Relaxed structures from a DFT study of these cases:
- the reaction [C2H3O2]* + Ru(tmm)(CO)3 → [C2H3O2]Ru(tmm)(CO)2* + CO (Ru(tmm)(CO)3 = tricarbonyl(trimethylenemethane)ruthenium) at a full inhibitor layer of acetic acid (bound by AcOH + OH* → C2H3O2* + H2O; 0.7 per nm²) on methylated amorphous SiO2 (a model of SiOCH), with 2.8 Si-CH3 and 1.4 OH per nm²
- the reaction O-H* + Ru(tmm)(CO)3 → O-Ru(CO)3(tmm·H)* (Ru(tmm)(CO)3 = tricarbonyl(trimethylenemethane)ruthenium) at a full inhibitor layer of acetic acid (bound by AcOH + OH* → C2H3O2* + H2O; 0.7 per nm²) on methylated amorphous SiO2 (a model of SiOCH), with 2.8 Si-CH3 and 1.4 OH per nm²
- the reaction Ru(tmm)(CO)3 → Ru(tmm)(CO)2* + CO (Ru(tmm)(CO)3 = tricarbonyl(trimethylenemethane)ruthenium) at a full inhibitor layer of acetic acid (bound by AcOH + OH* → C2H3O2* + H2O; 0.7 per nm²) on methylated amorphous SiO2 (a model of SiOCH), with 2.8 Si-CH3 and 1.4 OH per nm²
- tricarbonyl(trimethylenemethane)ruthenium adsorbed on a full inhibitor layer of acetic acid (bound by AcOH + OH* → C2H3O2* + H2O; 0.7 per nm²) on methylated amorphous SiO2 (a model of SiOCH), with 2.8 Si-CH3 and 1.4 OH per nm²

They can include metastable forms and reference structures, such as a clean host or a free molecule. Learned potentials proposed many of the starting structures, and made any amorphous part.

A slab (C13H28O60RuSi29), relaxed in r2SCAN+rVV10 with the first 34 atoms held:
131
Lattice="12.0481 0 0 -0.1842 12.0409 0 0 0 30" pbc="T T F"
H 6.495 8.504 6
H 1.397 2.37 6.221
H 5.891 4.253 6.189
H 11.44 11.547 6.235
O 0.269 11.591 6.618
O 0.771 2.226 6.933
O 8.161 3.645 7.092
H 10.633 4.226 7.212
Si 6.606 3.958 7.436
Si 6.571 8.685 7.449
Si 0.771 0.764 7.654
O 7.192 10.182 7.744
H 2.94 4.14 7.884
Si 9.444 3.98 8.027
O 5.941 2.668 8.148
O 7.549 7.546 8.092
O 5.076 8.57 8.086
O 2.237 0.405 8.21
O 6.488 5.182 8.481
O 9.145 0.083 8.704
O 11.695 0.874 8.784
O 9.067 5.368 8.81
O 3.884 10.753 8.875
O 9.703 2.679 8.951
Si 7.654 6.183 8.968
Si 7.948 10.878 9.001
Si 3.326 0.06 9.346
Si 10.2 1.178 9.301
Si 4.285 9.267 9.312
O 8.806 9.659 9.647
O 2.968 8.441 9.835
O 6.863 11.426 10.101
O 5.329 9.28 10.562
O 2.308 11.819 10.685
Si 3.015 4.297 9.331
O 3.017 5.893 9.462
O 4.476 1.162 9.659
Si 5.366 2.513 9.667
O 4.384 3.744 9.991
O 1.803 3.601 10.156
O 7.304 6.46 10.516
Si 2.853 7.021 10.575
O 6.541 2.627 10.802
O 10.323 1.091 10.905
Si 9.198 9.48 11.215
O 1.409 6.784 11.281
O 10.671 10.027 11.497
O 11.732 3.261 11.554
O 4.137 7.028 11.579
Si 1.306 3.311 11.673
O 9.019 7.964 11.717
Si 7.087 11.465 11.715
Si 10.471 2.334 11.93
O 9.042 3.152 11.881
Si 4.972 8.396 11.918
Si 7.576 2.411 12.032
Si 7.676 7.086 11.95
Si 2 0.288 12.135
O 7.932 0.845 12.062
O 8.167 10.346 12.098
O 1.969 1.924 12.217
O 0.305 11.827 12.294
O 6.412 7.959 12.517
O 1.694 4.572 12.65
Si 1.157 6.118 12.744
O 5.858 11.272 12.747
Si 11.438 10.613 12.792
O 3.992 9.231 12.887
O 8.007 5.954 13.028
O 2.756 11.589 13.22
O 11.694 6.123 13.341
O 0.266 9.361 13.305
O 10.762 1.818 13.427
O 7.055 2.761 13.528
H 9.206 3.882 13.727
O 1.924 7.17 13.733
O 10.394 11.243 13.893
Si 3.347 10.275 13.954
Si 1.127 8.474 14.351
Si 5.948 11.254 14.412
Si 10.276 0.693 14.474
O 9.165 4.262 14.615
Si 8.502 5.759 14.569
H 7.016 9.117 14.744
H 8.256 10.363 14.713
O 8.74 1.005 14.815
O 6.195 0.737 14.93
Si 7.348 1.872 14.901
Si 11.303 6.462 14.924
O 2.274 9.476 14.882
O 9.714 6.79 14.954
O 4.518 10.714 14.956
C 7.252 10.135 15.06
O 1.034 0.324 15.213
H 6.225 5.474 15.427
O 0.061 7.83 15.384
H 11.475 4.126 15.651
C 7.104 6.049 15.719
H 6.832 7.106 15.688
H 3.457 7.446 15.845
O 11.04 0.914 15.927
C 11.836 5.084 16.023
C 0.323 0.726 16.1
H 0.879 5.06 16.079
H 7.239 10.164 16.153
C 7.223 2.78 16.489
H 6.315 3.382 16.533
H 3.425 5.765 16.586
H 8.082 3.412 16.688
C 3.638 6.821 16.709
H 7.352 5.807 16.753
H 11.459 5.224 17.038
H 4.585 9.292 17.002
H 7.153 2.023 17.274
C 0.768 1.087 17.478
H 1.825 0.87 17.593
H 0.576 2.149 17.647
C 4.651 7.215 17.635
O 0.928 9.817 17.669
C 4.77 8.625 17.836
C 1.654 9.001 18.01
H 0.182 0.532 18.211
H 5.444 8.985 18.605
H 4.545 5.354 18.747
Ru 2.901 7.691 18.655
C 4.738 6.418 18.818
C 1.628 6.333 19.075
O 0.897 5.486 19.323
H 5.409 6.727 19.61
C 3.022 8.437 20.407
O 3.146 8.885 21.453

A slab (C13H28O60RuSi29), relaxed in r2SCAN+rVV10 with the first 34 atoms held:
131
Lattice="12.0481 0 0 -0.1842 12.0409 0 0 0 30" pbc="T T F"
H 6.495 8.504 6
H 1.397 2.37 6.221
H 5.891 4.253 6.189
H 11.44 11.547 6.235
O 0.269 11.591 6.618
O 0.771 2.226 6.933
O 8.161 3.645 7.092
H 10.633 4.226 7.212
Si 6.606 3.958 7.436
Si 6.571 8.685 7.449
Si 0.771 0.764 7.654
O 7.192 10.182 7.744
H 2.94 4.14 7.884
Si 9.444 3.98 8.027
O 5.941 2.668 8.148
O 7.549 7.546 8.092
O 5.076 8.57 8.086
O 2.237 0.405 8.21
O 6.488 5.182 8.481
O 9.145 0.083 8.704
O 11.695 0.874 8.784
O 9.067 5.368 8.81
O 3.884 10.753 8.875
O 9.703 2.679 8.951
Si 7.654 6.183 8.968
Si 7.948 10.878 9.001
Si 3.326 0.06 9.346
Si 10.2 1.178 9.301
Si 4.285 9.267 9.312
O 8.806 9.659 9.647
O 2.968 8.441 9.835
O 6.863 11.426 10.101
O 5.329 9.28 10.562
O 2.308 11.819 10.685
Si 3.015 4.297 9.331
O 3.011 5.892 9.463
O 4.475 1.163 9.66
Si 5.365 2.514 9.667
O 4.385 3.746 9.99
O 1.805 3.594 10.152
O 7.307 6.459 10.517
Si 2.85 7.021 10.577
O 6.541 2.627 10.801
O 10.322 1.09 10.905
Si 9.2 9.483 11.215
O 1.408 6.784 11.286
O 11.734 3.259 11.547
O 10.671 10.033 11.501
O 4.139 7.028 11.575
Si 1.308 3.308 11.67
O 9.02 7.967 11.716
Si 7.087 11.466 11.715
Si 10.47 2.338 11.924
O 9.041 3.156 11.873
Si 4.971 8.396 11.918
Si 7.576 2.413 12.03
Si 7.678 7.089 11.951
Si 2.004 0.287 12.137
O 7.93 0.847 12.065
O 8.168 10.35 12.098
O 1.971 1.923 12.218
O 0.306 11.832 12.298
O 6.413 7.96 12.516
O 1.694 4.569 12.644
O 5.858 11.267 12.744
Si 1.165 6.114 12.751
Si 11.438 10.62 12.795
O 3.99 9.229 12.886
O 8.015 5.963 13.034
O 2.758 11.586 13.223
O 0.268 9.367 13.306
O 10.757 1.824 13.422
O 11.707 6.112 13.364
O 7.06 2.767 13.527
H 9.204 3.885 13.736
O 1.929 7.177 13.73
O 10.395 11.251 13.898
Si 3.352 10.273 13.959
Si 1.135 8.478 14.344
Si 5.95 11.252 14.409
Si 10.273 0.704 14.473
O 9.172 4.273 14.621
Si 8.513 5.771 14.573
H 8.262 10.367 14.7
O 8.74 1.012 14.824
H 7.026 9.12 14.757
O 6.195 0.737 14.921
Si 7.343 1.876 14.899
Si 11.314 6.469 14.941
O 2.277 9.477 14.89
O 9.725 6.8 14.963
O 4.526 10.706 14.958
C 7.262 10.143 15.059
O 1.032 0.298 15.22
O 3.588 5.177 15.381
H 6.26 5.44 15.446
O 0.074 7.841 15.39
C 7.115 6.054 15.726
H 6.806 7.101 15.672
H 11.352 4.175 15.816
O 11.051 0.954 15.915
H 0.875 4.983 16.004
C 0.338 0.786 16.076
C 11.84 5.115 16.072
H 7.258 10.188 16.151
C 7.191 2.788 16.479
H 6.268 3.367 16.504
C 3.612 5.564 16.458
H 8.03 3.444 16.688
H 7.381 5.838 16.761
H 4.512 8.533 16.847
H 11.603 5.364 17.109
H 2.091 8.279 17.131
H 7.126 2.041 17.274
C 0.815 1.291 17.397
H 0.696 2.376 17.421
H 1.86 1.032 17.538
C 4.647 8.178 17.861
C 2.267 7.924 18.136
H 0.201 0.889 18.203
Ru 3.687 6.186 18.268
H 5.644 8.271 18.275
C 3.527 8.207 18.749
C 5.27 5.244 18.769
H 1.392 7.814 18.765
C 2.429 4.929 18.959
O 6.233 4.73 19.117
O 1.643 4.207 19.377
C 3.736 7.583 20.019
H 4.71 7.662 20.486
H 2.894 7.472 20.691

A slab (C13H28O60RuSi29), relaxed in r2SCAN+rVV10 with the first 34 atoms held:
131
Lattice="12.0481 0 0 -0.1842 12.0409 0 0 0 30" pbc="T T F"
H 6.495 8.504 6
H 1.397 2.37 6.221
H 5.891 4.253 6.189
H 11.44 11.547 6.236
O 0.269 11.591 6.618
O 0.771 2.226 6.933
O 8.161 3.645 7.092
H 10.633 4.226 7.212
Si 6.606 3.958 7.436
Si 6.571 8.685 7.449
Si 0.771 0.764 7.654
O 7.192 10.182 7.744
H 2.94 4.14 7.884
Si 9.444 3.98 8.027
O 5.941 2.668 8.148
O 7.549 7.546 8.092
O 5.076 8.57 8.086
O 2.237 0.405 8.21
O 6.488 5.182 8.481
O 9.145 0.083 8.704
O 11.695 0.874 8.784
O 9.067 5.368 8.81
O 3.884 10.753 8.875
O 9.703 2.679 8.951
Si 7.654 6.183 8.968
Si 7.948 10.878 9.001
Si 3.326 0.06 9.346
Si 10.2 1.178 9.301
Si 4.285 9.267 9.312
O 8.806 9.659 9.647
O 2.968 8.441 9.835
O 6.863 11.426 10.101
O 5.329 9.28 10.562
O 2.308 11.819 10.685
Si 3.014 4.296 9.331
O 3.01 5.891 9.464
O 4.475 1.163 9.66
Si 5.365 2.514 9.668
O 4.383 3.745 9.991
O 1.802 3.594 10.151
O 7.305 6.458 10.516
Si 2.851 7.022 10.576
O 6.54 2.628 10.803
O 10.321 1.089 10.905
Si 9.198 9.479 11.215
O 1.408 6.79 11.284
O 11.73 3.259 11.549
O 10.672 10.024 11.499
O 4.139 7.027 11.575
Si 1.304 3.308 11.668
O 9.018 7.964 11.716
Si 7.087 11.465 11.715
Si 10.47 2.333 11.928
O 9.041 3.152 11.882
Si 4.973 8.395 11.918
Si 7.575 2.41 12.033
Si 7.676 7.085 11.951
Si 2 0.286 12.136
O 7.931 0.845 12.062
O 8.168 10.347 12.098
O 1.966 1.923 12.217
O 0.306 11.823 12.295
O 6.412 7.957 12.517
O 1.689 4.572 12.64
Si 1.157 6.118 12.745
O 5.858 11.27 12.747
Si 11.44 10.61 12.794
O 3.992 9.229 12.887
O 8.008 5.955 13.032
O 2.756 11.588 13.221
O 11.696 6.122 13.345
O 0.268 9.357 13.308
O 10.764 1.817 13.425
O 7.054 2.76 13.53
H 9.206 3.882 13.729
O 1.927 7.166 13.737
O 10.398 11.241 13.895
Si 3.348 10.274 13.954
Si 1.13 8.471 14.354
Si 5.949 11.252 14.412
Si 10.278 0.693 14.473
O 9.166 4.262 14.617
Si 8.504 5.759 14.572
H 7.02 9.116 14.736
H 8.258 10.364 14.718
O 8.742 1.003 14.813
O 6.198 0.735 14.932
Si 7.35 1.87 14.901
Si 11.306 6.46 14.928
O 2.276 9.474 14.884
O 9.716 6.788 14.959
O 4.519 10.713 14.956
C 7.253 10.132 15.059
O 1.039 0.338 15.213
H 6.226 5.474 15.429
O 0.066 7.827 15.39
H 11.485 4.125 15.656
C 7.106 6.048 15.723
H 6.834 7.105 15.696
O 11.041 0.919 15.926
H 3.472 7.502 15.906
C 11.843 5.085 16.028
C 0.325 0.738 16.099
H 0.886 5.065 16.084
H 7.234 10.155 16.152
C 7.229 2.776 16.49
H 6.324 3.382 16.536
H 8.092 3.405 16.688
H 3.45 5.828 16.668
H 7.353 5.802 16.757
C 3.661 6.886 16.775
H 11.466 5.226 17.043
H 4.606 9.362 17.052
H 7.158 2.019 17.276
C 0.767 1.103 17.477
H 1.826 0.893 17.593
H 0.569 2.163 17.647
C 4.676 7.289 17.695
O 0.95 9.868 17.681
C 4.793 8.7 17.889
C 1.678 9.06 18.037
H 0.186 0.544 18.209
Ru 2.922 7.764 18.707
H 5.466 9.064 18.656
H 4.574 5.432 18.812
C 4.765 6.496 18.881
C 1.647 6.402 19.111
O 0.914 5.553 19.344
H 5.437 6.81 19.671
C 3.025 8.515 20.46
O 3.132 8.949 21.513

A slab (C6H22O57Si29), relaxed in r2SCAN+rVV10 with the first 34 atoms held:
114
Lattice="12.0481 0 0 -0.1842 12.0409 0 0 0 25" pbc="T T F"
H 6.495 8.504 6
H 1.397 2.37 6.221
H 5.891 4.253 6.189
H 11.44 11.547 6.235
O 0.269 11.591 6.618
O 0.771 2.226 6.933
O 8.161 3.645 7.092
H 10.633 4.226 7.212
Si 6.606 3.958 7.436
Si 6.571 8.685 7.449
Si 0.771 0.764 7.654
O 7.192 10.182 7.744
H 2.94 4.14 7.884
Si 9.444 3.98 8.027
O 5.941 2.668 8.148
O 7.549 7.546 8.092
O 5.076 8.57 8.086
O 2.237 0.405 8.21
O 6.488 5.182 8.481
O 9.145 0.083 8.704
O 11.695 0.874 8.784
O 9.067 5.368 8.81
O 3.884 10.753 8.875
O 9.703 2.679 8.951
Si 7.654 6.183 8.968
Si 7.948 10.878 9.001
Si 3.326 0.06 9.347
Si 10.2 1.178 9.301
Si 4.285 9.267 9.312
O 8.806 9.659 9.647
O 2.968 8.441 9.835
O 6.863 11.426 10.101
O 5.329 9.28 10.562
O 2.308 11.819 10.685
Si 3.015 4.297 9.331
O 3.009 5.892 9.464
O 4.475 1.164 9.659
Si 5.365 2.515 9.667
O 4.384 3.746 9.99
O 1.804 3.597 10.153
O 7.305 6.457 10.516
Si 2.849 7.022 10.577
O 6.539 2.628 10.803
O 10.323 1.091 10.905
Si 9.198 9.481 11.215
O 1.407 6.787 11.287
O 11.731 3.263 11.547
O 10.672 10.023 11.499
O 4.137 7.027 11.576
Si 1.305 3.308 11.67
O 9.017 7.966 11.716
Si 7.087 11.467 11.714
Si 10.471 2.338 11.925
O 9.041 3.156 11.877
Si 7.675 7.087 11.949
Si 4.969 8.396 11.918
Si 7.577 2.413 12.031
Si 2.003 0.285 12.138
O 7.932 0.848 12.062
O 8.169 10.351 12.099
O 1.965 1.922 12.216
O 0.309 11.817 12.294
O 6.41 7.958 12.516
O 1.688 4.57 12.647
O 5.858 11.273 12.743
Si 1.158 6.117 12.75
Si 11.443 10.605 12.793
O 3.989 9.229 12.887
O 8.01 5.961 13.033
O 2.757 11.585 13.223
O 0.264 9.349 13.312
O 10.763 1.823 13.422
O 11.698 6.119 13.358
O 7.062 2.765 13.53
H 9.208 3.888 13.742
O 1.93 7.165 13.738
O 10.411 11.244 13.901
Si 3.35 10.271 13.961
Si 1.137 8.468 14.357
Si 5.949 11.251 14.408
Si 10.282 0.698 14.468
O 9.177 4.28 14.625
Si 8.507 5.774 14.573
H 7.066 9.129 14.664
O 8.747 1.005 14.814
H 8.269 10.405 14.753
O 6.202 0.735 14.929
Si 7.353 1.869 14.897
Si 11.305 6.462 14.941
O 2.269 9.483 14.889
O 9.717 6.805 14.963
C 7.259 10.133 15.046
O 4.523 10.713 14.956
O 1.057 0.505 15.159
H 6.226 5.491 15.418
O 0.075 7.825 15.396
H 0.391 4.367 15.521
C 7.103 6.063 15.722
H 6.837 7.122 15.694
O 11.04 0.912 15.93
C 0.331 0.787 16.079
C 11.817 5.084 16.065
H 7.199 10.103 16.137
H 10.959 4.535 16.449
C 7.231 2.779 16.485
H 6.347 3.415 16.512
H 8.111 3.38 16.696
H 7.349 5.811 16.753
H 0.351 5.471 16.902
H 7.12 2.027 17.27
C 0.769 1.04 17.484
H 1.846 0.928 17.56
H 0.467 2.046 17.782
H 0.265 0.342 18.153

A slab (C13H28O60RuSi29), relaxed in r2SCAN+rVV10 with the first 34 atoms held:
131
Lattice="12.0481 0 0 -0.1842 12.0409 0 0 0 30" pbc="T T F"
H 6.495 8.504 6
H 1.397 2.37 6.221
H 5.891 4.253 6.189
H 11.44 11.547 6.235
O 0.269 11.591 6.618
O 0.771 2.226 6.933
O 8.161 3.645 7.092
H 10.633 4.226 7.212
Si 6.606 3.958 7.436
Si 6.571 8.685 7.449
Si 0.771 0.764 7.654
O 7.192 10.182 7.744
H 2.94 4.14 7.884
Si 9.444 3.98 8.027
O 5.941 2.668 8.148
O 7.549 7.546 8.092
O 5.076 8.57 8.086
O 2.237 0.405 8.21
O 6.488 5.182 8.481
O 9.145 0.083 8.704
O 11.695 0.874 8.784
O 9.067 5.368 8.81
O 3.884 10.753 8.875
O 9.703 2.679 8.951
Si 7.654 6.183 8.968
Si 7.948 10.878 9.001
Si 3.326 0.06 9.346
Si 10.2 1.178 9.301
Si 4.285 9.267 9.312
O 8.806 9.659 9.647
O 2.968 8.441 9.835
O 6.863 11.426 10.101
O 5.329 9.28 10.562
O 2.308 11.819 10.685
Si 3.019 4.311 9.324
O 3.072 5.907 9.414
O 4.471 1.159 9.654
Si 5.351 2.513 9.653
O 4.371 3.737 9.992
O 1.797 3.67 10.174
Si 2.868 7.012 10.542
O 7.374 6.366 10.561
O 6.533 2.624 10.759
O 10.3 1.084 10.911
O 1.401 6.78 11.182
Si 9.198 9.454 11.215
O 11.705 3.258 11.499
O 10.677 10.005 11.489
O 4.131 7.016 11.57
O 9.018 3.184 11.739
Si 1.268 3.346 11.671
O 9.007 7.945 11.739
Si 7.102 11.47 11.711
Si 10.425 2.376 11.892
Si 4.969 8.386 11.902
Si 7.575 2.467 11.977
Si 7.697 7.016 12.01
Si 1.986 0.312 12.127
O 7.864 0.878 12.115
O 8.203 10.371 12.09
O 1.955 1.958 12.204
O 0.276 11.88 12.277
O 6.418 7.941 12.448
O 1.542 4.63 12.666
Si 1.064 6.203 12.656
O 5.881 11.169 12.726
Si 11.382 10.685 12.773
O 3.983 9.219 12.873
O 11.567 6.395 13.125
O 2.732 11.592 13.218
O 7.967 6.003 13.257
O 10.678 1.918 13.423
O 7.061 2.935 13.441
O 0.216 9.483 13.385
O 1.86 7.229 13.649
O 10.274 11.349 13.8
Si 3.352 10.273 13.938
Si 1.11 8.523 14.334
Si 10.146 0.78 14.427
Si 5.936 11.309 14.376
H 6.447 8.18 14.581
H 8.002 9.911 14.642
O 6.066 0.845 14.68
Si 11.126 6.674 14.702
Si 7.187 2.001 14.782
O 9.618 7.255 14.787
O 8.651 1.232 14.853
Si 8.189 6.416 14.868
O 2.284 9.482 14.883
O 4.54 10.705 14.93
H 10.987 4.255 15.035
O 0.939 0.357 15.169
H 5.836 6.67 15.206
C 6.661 7.387 15.283
C 7.335 10.498 15.272
O 0.051 7.846 15.359
H 0.514 4.904 15.512
C 11.483 5.083 15.545
H 7.933 11.244 15.79
O 10.912 0.797 15.904
O 8.428 5.324 16.042
H 6.906 9.844 16.027
C 0.153 0.422 16.078
H 5.643 3.179 16.132
C 6.688 2.897 16.292
H 6.642 7.809 16.283
H 7.267 3.788 16.497
H 9.453 3.429 16.573
H 11.158 5.092 16.576
H 6.709 2.197 17.13
C 0.456 0.092 17.505
H 10.895 2.946 17.458
C 9.816 3.06 17.534
O 9.329 8.785 17.479
C 8.963 7.715 17.608
H 1.337 11.955 17.624
H 9.369 2.084 17.712
H 11.762 11.234 17.777
C 6.431 6.074 17.934
O 5.293 6.061 17.958
Ru 8.335 5.965 18.136
H 0.117 0.892 18.163
H 11.258 5.181 18.46
C 9.46 4.008 18.633
H 7.481 3.207 18.841
C 10.31 5.082 18.971
C 8.17 3.955 19.207
C 8.169 6.635 19.853
H 10.306 5.48 19.979
H 8.023 4.244 20.24
O 8.05 7.084 20.901

A slab (C13H28O60RuSi29), relaxed in r2SCAN+rVV10 with the first 34 atoms held:
131
Lattice="12.0481 0 0 -0.1842 12.0409 0 0 0 30" pbc="T T F"
H 6.495 8.504 6
H 1.397 2.37 6.221
H 5.891 4.253 6.189
H 11.44 11.547 6.235
O 0.269 11.591 6.618
O 0.771 2.226 6.933
O 8.161 3.645 7.092
H 10.633 4.226 7.212
Si 6.606 3.958 7.436
Si 6.571 8.685 7.449
Si 0.771 0.764 7.654
O 7.192 10.182 7.744
H 2.94 4.14 7.884
Si 9.444 3.98 8.027
O 5.941 2.668 8.148
O 7.549 7.546 8.092
O 5.076 8.57 8.086
O 2.237 0.405 8.21
O 6.488 5.182 8.481
O 9.145 0.083 8.704
O 11.695 0.874 8.784
O 9.067 5.368 8.81
O 3.884 10.753 8.875
O 9.703 2.679 8.951
Si 7.654 6.183 8.968
Si 7.948 10.878 9.001
Si 3.326 0.06 9.346
Si 10.2 1.178 9.301
Si 4.285 9.267 9.312
O 8.806 9.659 9.647
O 2.968 8.441 9.835
O 6.863 11.426 10.101
O 5.329 9.28 10.562
O 2.308 11.819 10.685
Si 3.017 4.294 9.327
O 3.028 5.891 9.447
O 4.475 1.161 9.656
Si 5.363 2.511 9.665
O 4.381 3.741 9.992
O 1.8 3.602 10.146
O 7.302 6.454 10.517
Si 2.863 7.017 10.561
O 6.535 2.62 10.798
O 10.32 1.092 10.906
Si 9.187 9.476 11.221
O 1.413 6.786 11.252
O 11.718 3.271 11.527
O 10.656 10.02 11.538
O 4.143 7.021 11.569
Si 1.292 3.305 11.658
O 9.01 7.959 11.717
Si 7.079 11.467 11.716
Si 10.454 2.352 11.912
O 9.024 3.163 11.859
Si 4.971 8.393 11.916
Si 7.566 2.411 12.03
Si 7.669 7.08 11.953
Si 1.995 0.277 12.14
O 7.928 0.846 12.068
O 8.156 10.345 12.1
O 1.943 1.915 12.203
O 0.309 11.789 12.31
O 6.408 7.957 12.517
O 1.67 4.571 12.634
Si 1.15 6.12 12.708
O 5.846 11.272 12.74
Si 11.411 10.615 12.835
O 3.981 9.22 12.879
O 7.993 5.952 13.039
O 2.745 11.574 13.229
O 11.676 6.165 13.274
O 10.742 1.857 13.415
O 0.18 9.346 13.416
O 7.044 2.772 13.521
O 1.911 7.163 13.712
H 9.158 3.87 13.76
O 10.397 11.295 13.935
Si 3.352 10.261 13.956
Si 1.131 8.448 14.368
Si 5.942 11.261 14.408
Si 10.267 0.758 14.49
O 9.122 4.26 14.644
Si 8.475 5.764 14.586
H 7.063 9.145 14.723
H 8.265 10.428 14.725
O 8.73 1.048 14.837
O 6.182 0.747 14.913
Si 7.321 1.895 14.906
Si 11.293 6.369 14.875
O 9.726 6.764 14.938
O 2.269 9.46 14.879
O 4.52 10.704 14.952
O 1.064 0.753 15.104
H 11.813 4.014 15.143
C 7.264 10.165 15.054
H 6.189 5.592 15.449
O 0.095 7.718 15.418
C 7.101 6.111 15.747
H 6.894 7.183 15.738
C 11.858 4.881 15.806
O 11.047 1.044 15.923
C 0.351 1.088 16.02
H 0.841 5.015 16.143
H 7.234 10.188 16.147
H 10.325 10.167 16.241
H 6.273 3.486 16.437
C 7.136 2.822 16.475
H 0.724 10.592 16.587
H 8.016 3.4 16.744
H 11.235 4.669 16.673
H 7.353 5.834 16.77
C 0.81 1.589 17.346
H 6.944 2.084 17.256
C 10.278 9.818 17.266
H 1.895 1.567 17.394
H 0.445 2.607 17.492
C 0.605 10.21 17.594
Ru 11.738 8.16 17.653
H 9.289 9.64 17.668
C 10.453 6.842 18.014
H 0.379 0.974 18.135
C 11.347 10.119 18.159
H 1.457 10.338 18.25
O 9.627 6.1 18.331
C 1.159 7.194 18.336
C 8.959 0.481 18.365
O 2.036 6.639 18.835
O 9.764 1.008 18.951
C 11.306 9.353 19.386
H 10.342 9.155 19.838
H 0.084 9.449 20.081

A slab (C12H28O59RuSi29), relaxed in r2SCAN+rVV10 with the first 34 atoms held:
129
Lattice="12.0481 0 0 -0.1842 12.0409 0 0 0 30" pbc="T T F"
H 6.495 8.504 6
H 1.397 2.37 6.221
H 5.891 4.253 6.189
H 11.44 11.547 6.235
O 0.269 11.591 6.618
O 0.771 2.226 6.933
O 8.161 3.645 7.092
H 10.633 4.226 7.212
Si 6.606 3.958 7.436
Si 6.571 8.685 7.449
Si 0.771 0.764 7.654
O 7.192 10.182 7.744
H 2.94 4.14 7.884
Si 9.444 3.98 8.027
O 5.941 2.668 8.148
O 7.549 7.546 8.092
O 5.076 8.57 8.086
O 2.237 0.405 8.21
O 6.488 5.182 8.481
O 9.145 0.083 8.704
O 11.695 0.874 8.784
O 9.067 5.368 8.81
O 3.884 10.753 8.875
O 9.703 2.679 8.951
Si 7.654 6.183 8.968
Si 7.948 10.878 9.001
Si 3.326 0.06 9.346
Si 10.2 1.178 9.301
Si 4.285 9.267 9.312
O 8.806 9.659 9.647
O 2.968 8.441 9.835
O 6.863 11.426 10.101
O 5.329 9.28 10.562
O 2.308 11.819 10.685
Si 3.016 4.294 9.329
O 3.016 5.889 9.455
O 4.473 1.163 9.657
Si 5.364 2.513 9.666
O 4.384 3.744 9.99
O 1.805 3.592 10.15
O 7.302 6.455 10.516
Si 2.859 7.019 10.567
O 6.536 2.622 10.799
O 10.32 1.09 10.905
Si 9.192 9.478 11.22
O 1.412 6.791 11.266
O 11.717 3.272 11.524
O 10.662 10.021 11.536
O 4.142 7.022 11.57
Si 1.29 3.304 11.661
O 9.013 7.96 11.714
Si 7.081 11.466 11.716
Si 10.457 2.348 11.913
O 9.026 3.158 11.87
Si 4.972 8.393 11.916
Si 7.564 2.41 12.033
Si 7.673 7.081 11.952
Si 1.997 0.274 12.14
O 7.927 0.846 12.067
O 8.159 10.345 12.099
O 1.936 1.912 12.215
O 0.314 11.783 12.321
O 6.41 7.956 12.517
O 1.667 4.57 12.637
Si 1.149 6.12 12.72
O 5.851 11.27 12.743
Si 11.413 10.608 12.84
O 3.983 9.223 12.878
O 8.003 5.953 13.033
O 2.759 11.582 13.226
O 11.678 6.163 13.295
O 10.761 1.845 13.41
O 0.178 9.333 13.413
O 7.038 2.77 13.523
H 9.168 3.874 13.74
O 1.913 7.159 13.726
O 10.382 11.284 13.926
Si 3.354 10.264 13.956
Si 1.131 8.447 14.375
Si 5.947 11.255 14.411
Si 10.269 0.748 14.482
O 9.134 4.255 14.628
Si 8.48 5.756 14.581
H 7.07 9.137 14.704
H 8.272 10.419 14.746
O 8.734 1.049 14.823
O 6.19 0.74 14.921
Si 7.326 1.892 14.906
Si 11.294 6.377 14.895
O 2.271 9.462 14.875
O 9.724 6.761 14.951
O 4.524 10.701 14.954
C 7.266 10.152 15.056
O 1.019 0.333 15.245
H 11.725 4.009 15.211
H 6.196 5.518 15.414
O 0.098 7.728 15.435
C 7.082 6.073 15.723
H 6.837 7.137 15.698
C 11.861 4.895 15.834
O 11.052 1.05 15.909
C 0.334 0.877 16.079
H 0.872 4.997 16.084
H 7.218 10.15 16.148
H 10.806 10.409 16.39
C 7.17 2.793 16.493
H 6.246 3.371 16.535
H 8.012 3.445 16.709
H 11.304 4.744 16.757
H 7.326 5.816 16.753
H 1.231 10.435 16.87
H 7.112 2.031 17.274
C 0.817 1.433 17.375
H 0.659 2.514 17.375
C 10.651 10.023 17.391
H 1.871 1.209 17.508
Ru 11.802 8.126 17.71
H 9.628 10.001 17.743
C 0.995 10.005 17.835
C 10.341 6.98 17.977
H 0.229 1.019 18.194
O 9.433 6.329 18.271
C 11.713 10.088 18.34
C 1.043 6.914 18.356
H 1.815 9.936 18.539
O 1.816 6.208 18.837
C 11.494 9.259 19.505
H 10.491 9.189 19.909
H 0.244 9.176 20.234
